Relaxed structures: Hf2OF5

In Hf2OF5, every F atom was replaced by Cl or Br. Each began in the structure of Hf2OF5, and the atoms and the lattice relaxed within its symmetry.

Hf2OF5 (Immm), relaxed in PBEsol (VASP):
{"group": "Immm", "cell": {"a": 5.436, "b": 6.174, "c": 8.082}, "sites": [["F", "2d", 0, 0.5, 0], ["F", "8k", 0.25, 0.25, 0.25], ["Hf", "4j", 0, 0.5, 0.2626], ["O", "2b", 0, 0.5, 0.5]]}

Hf2OF5 (Immm), relaxed in WC (SIESTA):
{"group": "Immm", "cell": {"a": 5.562, "b": 6.063, "c": 8.084}, "sites": [["F", "2d", 0, 0.5, 0], ["F", "8k", 0.25, 0.25, 0.25], ["Hf", "4j", 0, 0.5, 0.2626], ["O", "2b", 0, 0.5, 0.5]]}

Hf2OCl5 (I4/mmm), unstable to distortion according to a learned potential, relaxed in r2SCAN (VASP):
{"group": "I4/mmm", "cell": {"a": 6.999, "c": 8.925}, "sites": [["Cl", "2b", 0, 0, 0.5], ["Cl", "8f", 0.25, 0.25, 0.25], ["Hf", "4e", 0, 0, 0.2162], ["O", "2a", 0, 0, 0]]}

Hf2OCl5 (I4/mmm), unstable to distortion according to a learned potential, relaxed in PBEsol (VASP):
{"group": "I4/mmm", "cell": {"a": 6.949, "c": 8.897}, "sites": [["Cl", "2b", 0, 0, 0.5], ["Cl", "8f", 0.25, 0.25, 0.25], ["Hf", "4e", 0, 0, 0.2173], ["O", "2a", 0, 0, 0]]}

Hf2OCl5 (I4/mmm), unstable to distortion according to a learned potential, relaxed in WC (SIESTA):
{"group": "I4/mmm", "cell": {"a": 6.921, "c": 8.881}, "sites": [["Cl", "2b", 0, 0, 0.5], ["Cl", "8f", 0.25, 0.25, 0.25], ["Hf", "4e", 0, 0, 0.2175], ["O", "2a", 0, 0, 0]]}

Hf2OBr5 (I4/mmm), unstable to distortion according to a learned potential, relaxed in PBEsol (VASP):
{"group": "I4/mmm", "cell": {"a": 7.372, "c": 9.181}, "sites": [["Br", "2b", 0, 0, 0.5], ["Br", "8f", 0.25, 0.25, 0.25], ["Hf", "4e", 0, 0, 0.2111], ["O", "2a", 0, 0, 0]]}

Hf2OBr5 (I4/mmm), unstable to distortion according to a learned potential, relaxed in WC (SIESTA):
{"group": "I4/mmm", "cell": {"a": 7.336, "c": 9.164}, "sites": [["Br", "2b", 0, 0, 0.5], ["Br", "8f", 0.25, 0.25, 0.25], ["Hf", "4e", 0, 0, 0.2113], ["O", "2a", 0, 0, 0]]}
